Relaxed crystal structures

Pd3Sn4 (C2/m), relaxed in r2SCAN:
{"group": "C2/m", "cell": {"a": 12.745, "b": 4.234, "c": 5.51, "beta": 104.17}, "sites": [["Pd", "2a", 0, 0, 0], ["Pd", "4i", 0.2175, 0, 0.3261], ["Sn", "4i", 0.1737, 0, 0.8134], ["Sn", "4i", 0.4302, 0, 0.6778]]}

SnC (F-43m), relaxed in r2SCAN:
{"group": "F-43m", "cell": {"a": 5.048}, "sites": [["Sn", "4a", 0, 0, 0], ["C", "4c", 0.25, 0.25, 0.25]]}

NiSn (P63/mmc), relaxed in r2SCAN:
{"group": "P6_3/mmc", "cell": {"a": 3.948, "c": 5.038}, "sites": [["Ni", "2a", 0, 0, 0], ["Sn", "2c", "1/3", "2/3", 0.25]]}

CoSn (P63/mmc), relaxed in r2SCAN:
{"group": "P6_3/mmc", "cell": {"a": 4.069, "c": 4.826}, "sites": [["Co", "2a", 0, 0, 0], ["Sn", "2c", "1/3", "2/3", 0.25]]}
